Relaxed point defects in Ga2S2Sb (P3)

Each is one defect in a periodic cell, named by the atoms that it adds and removes. Nearby atoms may have rearranged, and its site needn't be the most stable one. Unless it was free, the lattice is the bulk crystal's, which may come from another functional.

One S vacancy (Ga72S71Sb36, charge -3, atomic moments summing to 0.3 μB), loosely relaxed in r2SCAN+rVV10:
179
Lattice="10.7065 6.1814 0 0 12.3628 0 0 0 34.8512" pbc="T T T"
Ga 5.197 15.357 1.094
Ga 8.883 15.44 1.15
Ga 1.725 3.117 1.222
Ga 7.099 6.147 1.161
Ga 0.019 6.182 1.212
Ga 3.552 6.165 1.18
Ga 8.94 9.234 1.213
Ga 1.762 9.294 1.205
Ga 5.372 9.289 1.2
Ga 3.539 12.331 1.203
Ga 0.014 12.361 1.239
Ga 7.116 12.354 1.156
S 5.324 5.085 2.224
S 8.891 5.138 2.249
S 3.575 8.248 2.25
S 7.089 14.424 2.21
S 7.129 8.204 2.278
S 5.377 11.326 2.316
S 8.914 11.319 2.253
S 10.67 14.435 2.277
S 3.487 2.02 2.387
S 1.781 5.209 2.356
S 10.67 8.215 2.371
S 1.744 11.289 2.368
Sb 5.937 14.4 5.848
Sb 2.362 4.094 5.877
Sb 5.95 6.181 5.871
Sb 2.355 8.234 5.877
Sb 9.489 8.234 5.926
Sb 5.962 10.269 5.887
Sb 2.363 12.368 5.899
Sb 9.509 12.372 5.903
Sb 9.517 16.474 5.898
Sb 1.179 2.05 7.527
Sb 4.76 4.1 7.481
Sb 1.19 6.161 7.51
Sb 8.303 6.155 7.541
Sb 4.737 8.23 7.506
Sb 1.195 10.294 7.518
Sb 8.324 10.312 7.548
Sb 4.754 12.338 7.484
Sb 8.289 14.432 7.511
S 0.009 4.114 11.199
S 3.56 4.116 11.22
S 1.803 7.221 11.222
S 5.372 7.19 11.221
S 8.941 7.222 11.223
S 3.577 10.297 11.199
S 7.128 10.297 11.225
S 1.803 13.371 11.224
S 5.372 13.401 11.22
S 8.941 13.371 11.22
S 7.147 16.478 11.199
S 10.697 16.478 11.223
Ga 0.022 2.063 12.297
Ga 5.357 5.13 12.296
Ga 1.777 5.157 12.296
Ga 8.914 5.157 12.297
Ga 0.006 8.237 12.3
Ga 3.591 8.245 12.296
Ga 7.144 8.237 12.302
Ga 1.788 11.311 12.297
Ga 5.344 11.339 12.297
Ga 8.927 11.311 12.296
Ga 3.577 14.42 12.3
Ga 7.159 14.425 12.295
Ga 0.018 2.062 14.736
Ga 5.357 5.133 14.734
Ga 1.781 5.154 14.735
Ga 8.919 5.155 14.736
Ga 0.006 8.237 14.737
Ga 3.588 8.244 14.734
Ga 7.144 8.237 14.738
Ga 1.788 11.314 14.736
Ga 5.35 11.336 14.736
Ga 8.927 11.315 14.734
Ga 3.576 14.419 14.737
Ga 7.156 14.424 14.733
S 0.01 4.115 15.827
S 3.569 4.116 15.816
S 1.801 7.213 15.813
S 5.366 7.195 15.815
S 8.939 7.213 15.815
S 0 10.297 15.817
S 3.579 10.296 15.828
S 7.138 10.297 15.816
S 1.799 13.377 15.814
S 5.37 13.395 15.814
S 8.935 13.377 15.815
S 7.148 16.477 15.826
S 3.558 2.066 19.022
S 1.77 5.166 19.035
S 5.336 5.151 19.035
S 8.907 5.167 19.035
S 3.567 8.247 19.032
S 7.126 8.248 19.023
S 10.704 8.248 19.032
S 1.768 11.332 19.036
S 5.339 11.349 19.034
S 8.905 11.332 19.035
S 7.136 14.428 19.034
S 10.695 14.429 19.021
Ga 3.551 4.12 20.115
Ga 7.13 4.125 20.112
Ga 1.779 7.23 20.113
Ga 5.355 7.209 20.114
Ga 8.917 7.229 20.115
Ga 3.563 10.306 20.112
Ga 7.119 10.301 20.115
Ga 10.699 10.307 20.112
Ga 1.786 13.391 20.113
Ga 5.348 13.41 20.116
Ga 8.924 13.39 20.114
Ga 10.688 16.482 20.114
Ga 3.562 10.307 22.55
Ga 10.697 10.307 22.549
Ga 3.547 4.12 22.554
Ga 7.128 4.125 22.55
Ga 1.779 7.234 22.551
Ga 5.358 7.206 22.553
Ga 8.917 7.232 22.554
Ga 7.115 10.301 22.555
Ga 1.789 13.388 22.553
Ga 5.348 13.412 22.555
Ga 8.928 13.388 22.555
Ga 10.683 16.482 22.552
S 0.007 2.066 23.629
S 3.558 2.067 23.649
S 5.333 5.144 23.63
S 1.764 5.174 23.624
S 8.902 5.172 23.628
S 3.575 8.247 23.628
S 7.127 8.248 23.65
S 1.764 11.324 23.625
S 8.902 11.324 23.63
S 5.334 11.353 23.632
S 7.145 14.429 23.629
S 10.697 14.43 23.65
Sb 2.37 4.128 27.317
Sb 2.382 12.363 27.35
Sb 5.929 6.201 27.389
Sb 2.388 8.27 27.381
Sb 9.488 8.266 27.355
Sb 5.942 10.333 27.41
Sb 9.494 12.394 27.374
Sb 5.962 14.442 27.383
Sb 9.519 16.495 27.373
Sb 1.196 2.071 28.948
Sb 4.715 4.122 28.983
Sb 1.191 6.183 28.96
Sb 8.311 6.196 28.99
Sb 4.756 8.254 29.024
Sb 1.188 10.318 28.996
Sb 8.336 10.319 29.02
Sb 4.723 12.416 29.021
Sb 8.333 14.451 29.016
S 1.784 5.242 32.527
S 7.226 8.186 32.541
S 0.016 8.324 32.535
S 5.457 11.236 32.5
S 0.186 2.11 32.612
S 5.317 5.038 32.573
S 3.597 8.278 32.579
S 8.999 11.34 32.572
S 1.952 11.481 32.596
S 7.018 14.443 32.563
S 8.994 17.534 32.566
Ga 2.129 3.192 33.627
Ga 7.109 6.1 33.575
Ga 0.054 6.247 33.626
Ga 3.606 6.173 33.591
Ga 5.441 9.25 33.616
Ga 9.044 9.25 33.623
Ga 1.83 9.385 33.615
Ga 0.105 12.407 33.645
Ga 7.161 12.385 33.564
Ga 3.872 12.604 33.605
Ga 4.641 15.016 33.565
Ga 8.847 15.44 33.562

One interstitial Ga atom (Ga73S72Sb36, charge +1), loosely relaxed in r2SCAN+rVV10:
181
Lattice="10.7065 6.1814 0 0 12.3628 0 0 0 34.8512" pbc="T T T"
Ga 1.774 3.472 1.143
Ga 5.385 3.488 1.075
Ga 3.601 12.699 1.138
Ga 0.019 0.395 1.167
Ga 0.024 6.563 1.16
Ga 3.57 6.576 1.159
Ga 7.184 6.578 1.153
Ga 5.38 9.64 1.174
Ga 1.798 9.652 1.16
Ga 8.939 9.658 1.166
Ga 7.146 12.738 1.154
Ga 8.958 15.831 1.16
S 3.597 2.43 2.167
S 5.374 5.539 2.209
S 1.799 11.719 2.239
S 8.932 11.729 2.238
S 7.143 14.818 2.226
S 0.018 2.452 2.271
S 1.804 5.518 2.257
S 8.947 5.524 2.257
S 0.028 8.615 2.263
S 3.584 8.63 2.263
S 7.17 8.617 2.268
S 5.377 11.705 2.269
Ga 5.061 3.437 4.518
Sb 2.606 7.273 5.83
Sb 9.683 7.327 5.927
Sb 9.767 11.428 5.936
Sb 2.658 11.46 5.9
Sb 9.634 15.665 5.854
Sb 6.131 9.476 5.988
Sb 6.089 13.558 6.129
Sb 2.64 3.233 6.186
Sb 6.215 5.383 6.373
Sb 1.383 9.371 7.378
Sb 8.606 13.549 7.512
Sb 1.349 1.063 7.554
Sb 1.382 5.389 7.63
Sb 8.555 9.402 7.579
Sb 8.754 5.294 7.73
Sb 4.792 7.564 7.654
Sb 4.908 11.452 7.68
Sb 4.995 3.234 7.884
S 1.727 1.028 11.235
S 3.494 4.121 11.21
S 7.066 4.112 11.197
S 1.718 7.201 11.189
S 5.296 7.201 11.238
S 8.858 7.206 11.188
S 3.493 10.289 11.193
S 7.063 10.297 11.187
S 10.635 10.294 11.192
S 5.285 13.385 11.198
S 8.859 13.388 11.23
S 10.641 16.477 11.187
Ga 3.512 2.06 12.307
Ga 1.707 5.148 12.294
Ga 5.284 5.139 12.306
Ga 8.858 5.144 12.28
Ga 3.491 8.235 12.293
Ga 7.086 8.243 12.297
Ga 10.633 8.24 12.293
Ga 1.711 11.319 12.295
Ga 5.279 11.32 12.284
Ga 8.847 11.318 12.29
Ga 7.064 14.418 12.297
Ga 10.653 14.423 12.295
Ga 3.51 2.06 14.748
Ga 1.711 5.148 14.739
Ga 5.283 5.144 14.745
Ga 8.856 5.145 14.726
Ga 3.495 8.237 14.734
Ga 7.081 8.243 14.738
Ga 10.634 8.239 14.733
Ga 1.711 11.325 14.736
Ga 5.283 11.324 14.729
Ga 8.847 11.322 14.731
Ga 7.065 14.42 14.737
Ga 10.649 14.422 14.736
S 1.717 1.025 15.803
S 3.497 4.119 15.821
S 7.074 4.116 15.812
S 1.719 7.204 15.82
S 5.289 7.211 15.801
S 8.858 7.2 15.812
S 3.5 10.296 15.808
S 7.067 10.299 15.816
S 10.634 10.297 15.811
S 5.29 13.38 15.817
S 8.858 13.386 15.796
S 10.636 16.479 15.815
S 1.754 5.103 19.068
S 5.319 5.096 19.065
S 3.545 8.189 19.066
S 7.109 8.187 19.059
S 10.682 8.189 19.064
S 1.75 11.278 19.066
S 5.323 11.285 19.067
S 8.888 11.278 19.066
S 3.54 14.369 19.06
S 7.113 14.371 19.065
S 10.677 14.369 19.059
S 8.892 17.466 19.069
Ga 3.534 4.063 20.148
Ga 1.756 7.166 20.148
Ga 5.328 7.157 20.149
Ga 8.894 7.167 20.149
Ga 7.102 10.244 20.147
Ga 3.537 10.252 20.144
Ga 10.675 10.251 20.144
Ga 1.758 13.339 20.149
Ga 5.326 13.347 20.148
Ga 8.897 13.339 20.148
Ga 7.106 16.433 20.144
Ga 10.672 16.425 20.148
Ga 3.532 4.058 22.589
Ga 1.757 7.168 22.59
Ga 5.332 7.153 22.591
Ga 8.895 7.169 22.59
Ga 3.538 10.25 22.583
Ga 7.1 10.239 22.588
Ga 10.676 10.248 22.582
Ga 1.763 13.334 22.591
Ga 5.327 13.349 22.59
Ga 8.901 13.335 22.591
Ga 7.107 16.431 22.582
Ga 10.67 16.42 22.59
S 1.749 5.107 23.662
S 5.317 5.084 23.664
S 3.554 8.189 23.664
S 7.11 8.186 23.687
S 10.692 8.188 23.666
S 1.748 11.266 23.664
S 5.319 11.288 23.662
S 8.886 11.265 23.662
S 3.542 14.366 23.686
S 7.123 14.37 23.665
S 10.678 14.366 23.688
S 8.887 17.47 23.661
Sb 9.503 12.36 27.246
Sb 2.389 4.112 27.296
Sb 5.932 6.184 27.255
Sb 2.371 8.259 27.281
Sb 9.509 8.259 27.292
Sb 5.957 10.295 27.305
Sb 2.364 12.363 27.255
Sb 5.942 14.439 27.282
Sb 9.527 16.479 27.291
Sb 1.196 2.051 28.891
Sb 4.773 4.142 28.901
Sb 1.166 6.198 28.866
Sb 8.307 6.196 28.876
Sb 4.765 8.231 28.891
Sb 1.199 10.326 28.9
Sb 8.34 10.325 28.909
Sb 4.735 12.383 28.88
Sb 8.339 14.417 28.879
S 0.005 2.448 32.484
S 3.582 2.43 32.469
S 1.819 5.526 32.498
S 8.961 5.524 32.507
S 5.382 5.563 32.472
S 0.025 8.617 32.477
S 3.583 8.635 32.501
S 7.161 8.625 32.481
S 1.805 11.723 32.491
S 5.391 11.696 32.492
S 8.951 11.723 32.498
S 7.162 14.805 32.476
Ga 5.373 3.484 33.5
Ga 0.027 0.395 33.577
Ga 1.8 3.464 33.555
Ga 0.032 6.565 33.568
Ga 3.593 6.571 33.569
Ga 7.172 6.569 33.561
Ga 5.381 9.646 33.58
Ga 1.796 9.656 33.567
Ga 8.939 9.656 33.571
Ga 3.602 12.733 33.551
Ga 7.159 12.748 33.565
Ga 8.951 15.824 33.567

One interstitial Ga atom (Ga73S72Sb36, charge -1), loosely relaxed in r2SCAN+rVV10:
181
Lattice="10.7065 6.1814 0 0 12.3628 0 0 0 34.8512" pbc="T T T"
Ga 7.174 12.569 1.232
Ga 0.037 0.203 1.275
Ga 1.832 3.299 1.289
Ga 5.397 3.286 1.259
Ga 0.039 6.389 1.259
Ga 3.609 6.385 1.263
Ga 7.171 6.387 1.263
Ga 1.813 9.462 1.265
Ga 5.416 9.471 1.261
Ga 8.947 9.457 1.272
Ga 3.605 12.555 1.263
Ga 9.005 15.663 1.286
S 5.387 5.34 2.339
S 3.625 8.45 2.335
S 1.819 11.52 2.343
S 5.399 11.542 2.336
S 8.95 11.528 2.319
S 7.197 14.624 2.328
S 0.047 2.268 2.355
S 3.618 2.252 2.36
S 1.82 5.368 2.356
S 8.953 5.368 2.36
S 0.057 8.424 2.396
S 7.179 8.431 2.385
Sb 2.38 4.113 5.925
Sb 5.95 6.212 5.945
Sb 2.372 8.232 5.93
Sb 9.507 8.232 5.938
Sb 5.944 10.297 5.93
Sb 9.516 12.388 5.945
Sb 5.933 14.412 5.933
Sb 9.516 16.478 5.927
Sb 2.373 12.392 5.955
Sb 4.766 4.133 7.544
Sb 1.194 10.307 7.545
Sb 8.33 10.311 7.543
Sb 1.171 2.089 7.573
Sb 1.195 6.171 7.555
Sb 8.332 6.17 7.563
Sb 4.742 8.266 7.567
Sb 4.76 12.352 7.561
Sb 8.308 14.446 7.563
S -0.001 4.079 11.146
S 3.568 10.26 11.146
S 7.137 16.441 11.146
S 3.551 4.08 11.17
S 1.792 7.185 11.176
S 5.363 7.155 11.169
S 8.93 7.186 11.176
S 7.119 10.262 11.171
S 1.793 13.336 11.17
S 8.932 13.336 11.169
S 5.361 13.367 11.177
S 10.688 16.443 11.171
Ga 0.014 2.026 12.245
Ga 1.77 5.117 12.245
Ga 5.351 5.096 12.243
Ga 3.583 8.207 12.244
Ga 1.781 11.277 12.243
Ga 5.337 11.299 12.245
Ga 8.919 11.277 12.243
Ga 7.152 14.389 12.244
Ga 8.907 17.48 12.245
Ga 7.134 8.204 12.252
Ga 3.565 14.385 12.252
Ga 10.703 14.385 12.252
Ga 0.012 2.023 14.682
Ga 1.778 5.113 14.682
Ga 5.355 5.102 14.682
Ga 0.002 8.202 14.686
Ga 3.581 8.205 14.682
Ga 7.139 8.202 14.686
Ga 1.786 11.283 14.682
Ga 5.346 11.295 14.682
Ga 8.924 11.283 14.682
Ga 3.57 14.383 14.685
Ga 7.149 14.386 14.682
Ga 8.916 17.477 14.682
S 0.004 4.078 15.77
S 3.566 4.081 15.76
S 1.794 7.173 15.757
S 5.36 7.163 15.762
S 8.931 7.174 15.758
S 3.572 10.259 15.77
S 7.135 10.263 15.761
S 1.791 13.344 15.762
S 8.929 13.344 15.762
S 5.362 13.356 15.758
S 7.141 16.441 15.77
S 10.704 16.444 15.761
S 0.113 8.161 19.049
S 0.117 1.974 19.052
S 1.892 5.081 19.067
S 5.458 5.065 19.07
S 3.686 8.155 19.07
S 7.24 8.157 19.058
S 1.896 11.241 19.076
S 9.033 11.238 19.062
S 5.456 11.262 19.059
S 3.67 14.342 19.058
S 7.251 14.336 19.059
S 9.03 17.438 19.062
Ga 0.116 4.029 20.142
Ga 3.67 4.036 20.149
Ga 9.034 7.141 20.142
Ga 0.1 10.214 20.146
Ga 7.235 10.22 20.138
Ga 1.893 13.305 20.149
Ga 5.459 13.325 20.146
Ga 9.042 13.301 20.133
Ga 7.249 16.396 20.14
Ga 1.893 7.142 20.155
Ga 5.467 7.122 20.159
Ga 3.689 10.214 20.151
Ga 0.134 4.025 22.576
Ga 3.679 4.029 22.583
Ga 1.91 7.141 22.594
Ga 5.482 7.117 22.601
Ga 9.056 7.146 22.575
Ga 0.108 10.209 22.581
Ga 3.705 10.21 22.587
Ga 7.248 10.211 22.568
Ga 1.9 13.3 22.586
Ga 5.479 13.323 22.581
Ga 9.054 13.3 22.565
Ga 7.271 16.397 22.572
S 1.906 11.228 23.644
S 9.042 11.233 23.626
S 7.281 14.337 23.648
S 0.131 1.977 23.677
S 5.475 5.043 23.652
S 1.903 5.078 23.664
S 0.111 8.154 23.673
S 3.7 8.156 23.681
S 7.27 8.157 23.663
S 5.48 11.265 23.663
S 3.681 14.332 23.669
S 9.043 17.447 23.653
Sb 5.702 9.447 26.957
Sb 5.612 14.235 27.04
Sb 5.719 6.268 27.184
Sb 9.059 12.104 27.268
Sb 1.763 12.239 27.25
Sb 2.021 3.893 27.413
Sb 1.892 8.018 27.355
Sb 9.075 16.368 27.382
Sb 9.293 8.045 27.562
Sb 4.44 11.935 28.325
Sb 4.533 3.851 28.83
Sb 7.742 10.108 28.866
Sb 7.874 14.181 28.872
Sb 0.694 5.956 28.969
Sb 7.894 6.045 29.034
Sb 4.286 7.992 28.96
Sb 0.768 10.142 28.955
Sb 1.005 1.867 29.145
Ga 5.18 13.812 30.221
S 0.016 2.276 32.647
S 3.584 2.261 32.621
S 1.824 5.346 32.612
S 5.385 5.354 32.593
S 8.965 5.355 32.625
S 0.017 8.435 32.575
S 3.58 8.449 32.63
S 7.157 8.441 32.58
S 1.812 11.538 32.599
S 5.379 11.535 32.573
S 8.958 11.528 32.59
S 7.176 14.647 32.607
Ga 7.167 12.57 33.644
Ga 0.034 0.201 33.697
Ga 1.807 3.303 33.712
Ga 5.389 3.298 33.683
Ga 0.03 6.388 33.67
Ga 3.605 6.384 33.684
Ga 7.163 6.392 33.676
Ga 1.777 9.478 33.684
Ga 5.379 9.481 33.681
Ga 8.921 9.472 33.689
Ga 3.597 12.546 33.684
Ga 8.971 15.663 33.709

One interstitial Sb atom (Ga72S72Sb37, charge +1), relaxed in r2SCAN+rVV10:
181
Lattice="10.7065 6.1814 0 0 12.3628 0 0 0 34.8512" pbc="T T T"
Ga 0.047 0.072 1.288
Ga 1.853 3.159 1.303
Ga 5.394 3.151 1.307
Ga 3.624 6.25 1.321
Ga 0.037 6.258 1.297
Ga 7.187 6.253 1.309
Ga 1.831 9.334 1.315
Ga 5.423 9.343 1.316
Ga 8.973 9.334 1.301
Ga 3.612 12.44 1.303
Ga 7.193 12.432 1.293
Ga 8.99 15.53 1.293
S 0.066 2.131 2.362
S 3.62 2.126 2.402
S 1.822 5.23 2.366
S 5.405 5.206 2.378
S 8.974 5.229 2.371
S 0.047 8.308 2.392
S 3.635 8.318 2.376
S 7.197 8.307 2.398
S 1.826 11.397 2.364
S 5.401 11.418 2.366
S 8.966 11.391 2.368
S 7.206 14.497 2.352
Sb 2.385 4.104 5.938
Sb 2.361 8.23 5.944
Sb 9.502 8.23 5.942
Sb 5.951 10.288 5.944
Sb 5.933 14.413 5.943
Sb 9.518 16.472 5.942
Sb 5.943 6.207 5.959
Sb 2.374 12.378 5.955
Sb 9.51 12.384 5.957
Sb 1.173 2.075 7.569
Sb 4.766 4.127 7.559
Sb 1.192 6.161 7.563
Sb 8.331 6.169 7.566
Sb 4.734 8.261 7.576
Sb 1.194 10.305 7.561
Sb 8.337 10.306 7.562
Sb 4.759 12.349 7.566
Sb 8.306 14.442 7.574
S 3.543 4.124 11.141
S 7.134 4.126 11.111
S 1.791 7.236 11.142
S 5.36 7.194 11.142
S 8.929 7.237 11.144
S 3.566 10.308 11.111
S 7.111 10.307 11.141
S 10.704 10.308 11.111
S 1.791 13.375 11.142
S 5.36 13.418 11.144
S 8.928 13.376 11.143
S 10.679 16.488 11.141
Ga 0.016 2.076 12.209
Ga 3.562 2.065 12.217
Ga 5.347 5.132 12.21
Ga 1.764 5.168 12.209
Ga 8.901 5.168 12.209
Ga 7.131 8.247 12.217
Ga 3.584 8.256 12.208
Ga 1.778 11.313 12.209
Ga 5.333 11.349 12.209
Ga 8.916 11.314 12.21
Ga 7.153 14.438 12.209
Ga 10.7 14.428 12.217
Ga 0.009 2.076 14.641
Ga 3.559 2.069 14.645
Ga 5.344 5.142 14.641
Ga 1.766 5.168 14.641
Ga 8.903 5.169 14.642
Ga 7.128 8.25 14.645
Ga 3.577 8.256 14.64
Ga 1.775 11.322 14.641
Ga 5.334 11.349 14.641
Ga 8.913 11.321 14.642
Ga 7.146 14.439 14.641
Ga 10.698 14.431 14.645
S 3.55 4.13 15.721
S 7.131 4.129 15.735
S 1.786 7.229 15.718
S 5.35 7.206 15.721
S 8.923 7.23 15.718
S 3.562 10.309 15.733
S 7.118 10.311 15.722
S 10.701 10.311 15.734
S 1.781 13.387 15.72
S 5.354 13.411 15.718
S 8.919 13.387 15.719
S 10.687 16.493 15.721
S 3.538 2.099 18.943
S 5.329 11.354 18.95
S 10.692 14.453 18.944
S 1.765 5.188 18.968
S 5.322 5.186 18.962
S 8.903 5.191 18.956
S 3.547 8.272 18.968
S 7.109 8.273 18.96
S 10.687 8.275 18.967
S 1.766 11.364 18.96
S 8.898 11.354 18.951
S 7.113 14.452 18.965
Ga 1.768 1.061 20.031
Ga 3.545 4.148 20.04
Ga 7.114 4.161 20.014
Ga 1.762 7.248 20.042
Ga 5.331 7.244 20.041
Ga 8.897 7.251 20.03
Ga 3.548 10.332 20.038
Ga 7.114 10.333 20.034
Ga 10.686 10.339 20.033
Ga 5.314 13.417 20.008
Ga 8.911 13.417 20.011
Ga 10.685 16.511 20.019
Ga 7.105 4.161 22.443
Ga 5.287 13.398 22.435
Ga 8.918 13.408 22.44
Ga 1.77 1.062 22.471
Ga 3.539 4.147 22.486
Ga 1.759 7.249 22.487
Ga 5.323 7.249 22.483
Ga 8.893 7.273 22.469
Ga 3.543 10.328 22.482
Ga 7.109 10.335 22.478
Ga 10.689 10.346 22.473
Ga 10.695 16.506 22.454
S 8.909 5.192 23.525
S 10.695 8.282 23.548
S 7.098 14.424 23.471
S 3.547 2.085 23.581
S 1.76 5.19 23.582
S 5.33 5.181 23.565
S 3.543 8.275 23.585
S 7.108 8.277 23.581
S 1.751 11.361 23.561
S 5.323 11.368 23.567
S 8.896 11.363 23.56
S 10.667 14.458 23.566
Sb 7.58 16.194 26.257
Sb 9.317 7.743 26.945
Sb 1.755 7.931 27.155
Sb 5.95 10.209 27.311
Sb 2.134 3.642 27.384
Sb 2.603 11.921 27.369
Sb 9.332 12 27.392
Sb 4.845 6.506 27.629
Sb 9.954 15.848 27.902
Sb 6.182 14.787 28.341
Sb 7.737 5.757 28.365
Sb 0.861 1.445 28.79
Sb 8.352 9.715 28.826
Sb 0.997 5.827 28.974
Sb 4.896 12.299 28.994
Sb 2.25 9.745 29.29
Sb 4.091 4.276 29.373
Sb 4.961 8.666 29.516
Sb 8.688 13.83 29.538
S 0.058 2.141 32.628
S 3.622 2.121 32.608
S 5.414 5.229 32.649
S 8.974 5.225 32.599
S 0.065 8.315 32.617
S 7.201 8.302 32.635
S 1.838 11.403 32.634
S 5.406 11.389 32.645
S 8.974 11.395 32.611
S 1.844 5.222 32.657
S 3.617 8.304 32.688
S 7.175 14.505 32.652
Ga 0.044 0.075 33.703
Ga 1.847 3.154 33.72
Ga 5.385 3.16 33.727
Ga 7.207 6.249 33.728
Ga 0.039 6.256 33.711
Ga 1.823 9.347 33.738
Ga 5.431 9.334 33.739
Ga 8.979 9.338 33.718
Ga 3.617 12.434 33.72
Ga 7.197 12.428 33.711
Ga 8.989 15.536 33.704
Ga 3.626 6.239 33.751

One interstitial Sb atom (Ga72S72Sb37, charge -1), loosely relaxed in r2SCAN+rVV10:
181
Lattice="10.7065 6.1814 0 0 12.3628 0 0 0 34.8512" pbc="T T T"
Ga 1.621 3.164 1.227
Ga 5.18 3.156 1.235
Ga 10.504 6.263 1.245
Ga 1.603 9.334 1.241
Ga 5.188 9.348 1.235
Ga 8.75 9.339 1.222
Ga 6.948 12.433 1.223
Ga 10.514 12.441 1.222
Ga 8.761 15.529 1.234
Ga 3.369 6.263 1.25
Ga 6.951 6.263 1.254
Ga 3.382 12.439 1.258
S 3.396 2.139 2.344
S 1.581 5.229 2.32
S 5.157 5.216 2.319
S 8.727 5.226 2.338
S 3.406 8.327 2.327
S 6.971 8.323 2.341
S 10.545 8.327 2.318
S 1.582 11.397 2.319
S 5.169 11.412 2.331
S 8.732 11.396 2.303
S 6.979 14.495 2.31
S 10.529 14.487 2.34
Sb 2.408 4.122 5.896
Sb 5.964 6.197 5.911
Sb 2.362 8.245 5.93
Sb 9.497 8.237 5.922
Sb 5.974 10.297 5.898
Sb 2.39 12.384 5.903
Sb 9.526 12.386 5.91
Sb 5.927 14.419 5.929
Sb 9.547 16.48 5.904
Sb 1.186 2.083 7.524
Sb 4.772 4.142 7.541
Sb 1.194 6.159 7.537
Sb 8.339 6.159 7.535
Sb 4.761 8.255 7.527
Sb 8.347 10.323 7.541
Sb 4.758 12.333 7.541
Sb 8.326 14.443 7.532
Sb 1.205 10.329 7.552
S 3.473 4.051 11.17
S 5.277 7.13 11.173
S 1.709 7.156 11.175
S 8.846 7.156 11.175
S 3.487 10.235 11.153
S 7.042 10.232 11.17
S 10.625 10.234 11.154
S 1.707 13.311 11.17
S 5.278 13.337 11.175
S 8.845 13.311 11.172
S 7.057 16.416 11.154
S 10.61 16.414 11.17
Ga 1.695 5.088 12.249
Ga 5.27 5.071 12.249
Ga 3.496 8.179 12.25
Ga 1.701 11.253 12.248
Ga 5.265 11.269 12.249
Ga 8.839 11.252 12.249
Ga 7.054 8.173 12.257
Ga 10.633 8.178 12.251
Ga 3.485 14.354 12.255
Ga 7.065 14.36 12.25
Ga 10.623 14.355 12.256
Ga 8.833 17.451 12.25
Ga 1.697 5.084 14.691
Ga 5.27 5.075 14.691
Ga 3.49 8.176 14.691
Ga 7.053 8.173 14.694
Ga 10.628 8.175 14.691
Ga 1.701 11.257 14.69
Ga 5.266 11.265 14.69
Ga 8.839 11.257 14.69
Ga 3.484 14.354 14.693
Ga 7.06 14.357 14.691
Ga 10.623 14.354 14.694
Ga 8.835 17.447 14.692
S 3.48 4.052 15.767
S 1.705 7.145 15.766
S 5.27 7.136 15.766
S 8.841 7.145 15.766
S 3.485 10.233 15.772
S 7.05 10.234 15.767
S 10.623 10.233 15.772
S 1.702 13.318 15.766
S 5.273 13.326 15.764
S 8.84 13.318 15.766
S 7.055 16.414 15.773
S 10.62 16.415 15.767
S 1.68 5.043 18.985
S 5.235 5.043 18.972
S 3.461 8.136 19.008
S 7.028 8.142 18.976
S 10.609 8.139 18.999
S 1.691 11.234 18.976
S 5.245 11.227 18.988
S 8.822 11.223 18.988
S 3.465 14.314 18.994
S 7.031 14.3 18.992
S 10.606 14.303 18.971
S 8.817 17.402 19.006
Ga 3.458 4.012 20.079
Ga 1.675 7.097 20.08
Ga 5.256 7.099 20.072
Ga 8.81 7.115 20.069
Ga 3.464 10.202 20.081
Ga 7.03 10.201 20.072
Ga 10.607 10.2 20.083
Ga 1.685 13.285 20.086
Ga 5.244 13.281 20.085
Ga 8.826 13.282 20.074
Ga 7.011 16.369 20.059
Ga 10.625 16.362 20.051
Ga 3.472 4.021 22.518
Ga 1.677 7.099 22.52
Ga 5.266 7.09 22.507
Ga 8.811 7.119 22.499
Ga 3.461 10.204 22.519
Ga 7.026 10.186 22.506
Ga 10.607 10.193 22.522
Ga 1.687 13.284 22.527
Ga 5.242 13.282 22.526
Ga 8.828 13.275 22.511
Ga 7.01 16.36 22.484
Ga 10.631 16.353 22.48
S 8.826 17.387 23.497
S 1.683 5.043 23.603
S 5.259 5.036 23.605
S 3.477 8.126 23.565
S 7.035 8.135 23.601
S 10.598 8.128 23.588
S 1.672 11.219 23.603
S 5.249 11.221 23.598
S 8.81 11.215 23.592
S 3.466 14.324 23.607
S 7.044 14.308 23.577
S 10.602 14.316 23.603
Sb 7.65 5.874 26.352
Sb 10.028 16.725 26.828
Sb 10.3 12.25 27.145
Sb 2.882 8.6 27.319
Sb 6.715 10.4 27.335
Sb 6.68 14.902 27.258
Sb 10.644 8.095 27.396
Sb 3.565 4.531 27.497
Sb 3.434 12.645 27.564
Sb 9.191 14.543 28.565
Sb 1.831 6.452 28.894
Sb 9.183 10.168 28.855
Sb 2.261 2.468 29.018
Sb 5.884 12.633 28.972
Sb 7.229 6.491 29.062
Sb 5.15 8.736 29.1
Sb 10.344 18.192 29.206
Sb 2.449 10.608 29.329
Sb 5.644 4.059 29.443
S 10.535 14.506 32.55
S 3.406 2.12 32.57
S 1.607 5.218 32.571
S 8.725 5.226 32.578
S 5.157 5.25 32.622
S 3.388 8.32 32.569
S 6.96 8.316 32.563
S 10.531 8.31 32.554
S 1.592 11.423 32.624
S 5.155 11.405 32.565
S 8.73 11.414 32.562
S 6.962 14.503 32.56
Ga 1.615 3.154 33.636
Ga 5.178 3.16 33.648
Ga 8.748 9.347 33.63
Ga 5.177 9.35 33.646
Ga 6.943 12.439 33.635
Ga 10.519 12.442 33.629
Ga 8.75 15.523 33.644
Ga 3.363 6.275 33.673
Ga 6.958 6.269 33.673
Ga 10.499 6.266 33.665
Ga 1.604 9.34 33.656
Ga 3.395 12.438 33.681
